Relaxed structures from a DFT study of HfZn2 (Fd-3m)

They can include metastable forms and reference structures, such as a clean host or a free molecule. Learned potentials proposed many of the starting structures, and made any amorphous part.

A crystal (HfZn2), relaxed in rev-vdW-DF2:
{"group": "Fd-3m", "origin": 2, "cell": {"a": 7.302}, "sites": [["Hf", "8b", 0.125, 0.125, 0.625], ["Zn", "16c", 0, 0, 0]]}

A crystal (HfZn2, net moment 1.2 μB), relaxed in rev-vdW-DF2:
{"group": "Fd-3m", "origin": 2, "cell": {"a": 7.303}, "sites": [["Hf", "8b", 0.125, 0.125, 0.625], ["Zn", "16c", 0, 0, 0]]}

A crystal (HfZn2), relaxed in rev-vdW-DF2:
{"group": "P6_3/mmc", "cell": {"a": 5.177, "c": 16.767}, "sites": [["Hf", "4e", 0, 0, 0.0927], ["Hf", "4f", "1/3", "2/3", 0.657], ["Zn", "4f", "1/3", "2/3", 0.1276], ["Zn", "6g", 0, 0.5, 0], ["Zn", "6h", 0.1606, 0.3211, 0.25]]}
